Relaxed structures from a DFT study of gaseous Fe(dmbd); name: (2,3-dimethylbutadiene)iron

They can include metastable forms and fragments. An ion may have rearranged or come apart. Learned potentials proposed many of the starting structures.

The neutral form of Fe(dmbd) (6 C, 1 Fe and 10 H atoms, quintet), relaxed in ωB97X-D3(BJ):
17
pbc="F F F"
Fe -0.406 1.51 -1.521
C -1.227 -0.352 -1.545
C -0.563 -0.398 -0.245
C -1.401 -0.762 0.964
C 0.715 0.147 -0.046
C 1.212 0.352 1.371
C 1.456 0.791 -1.128
H -2.253 -0.731 -1.587
H -0.638 -0.673 -2.421
H -1.607 0.111 1.608
H -2.366 -1.191 0.659
H -0.887 -1.506 1.593
H 1.273 -0.607 1.911
H 2.215 0.801 1.374
H 0.546 1.006 1.959
H 1.521 0.246 -2.085
H 2.41 1.255 -0.861

The cation of Fe(dmbd) (6 C, 1 Fe and 10 H atoms, charge +1, quartet), relaxed in ωB97X-D3(BJ):
17
pbc="F F F"
Fe 0.706 1.51 1.272
C -0.048 1.859 -0.689
C -0.359 0.541 -0.415
C -1.788 0.075 -0.553
C 0.632 -0.41 0.162
C 0.144 -1.778 0.573
C 1.929 -0.038 0.459
H 0.991 2.2 -0.849
H -0.816 2.541 -1.062
H -1.835 -0.748 -1.284
H -2.198 -0.307 0.392
H -2.433 0.887 -0.912
H -0.713 -1.728 1.259
H 0.945 -2.353 1.053
H -0.187 -2.332 -0.32
H 2.42 0.829 -0.02
H 2.611 -0.748 0.932

The anion of Fe(dmbd) (6 C, 1 Fe and 10 H atoms, charge -1, sextet), relaxed in ωB97X-D3(BJ):
17
pbc="F F F"
Fe 1.623 -1.256 -0.283
C -0.179 -1.794 0.793
C -0.152 -0.342 0.609
C -0.206 0.545 1.835
C 0.009 0.159 -0.697
C 0.143 1.635 -1.007
C 0.138 -0.802 -1.794
H -0.836 -2.396 0.149
H -0.183 -2.132 1.839
H 0.248 0.024 2.694
H 0.326 1.5 1.708
H -1.253 0.776 2.112
H 0.809 1.776 -1.874
H -0.837 2.075 -1.275
H 0.557 2.221 -0.173
H 0.381 -0.363 -2.772
H -0.589 -1.624 -1.865
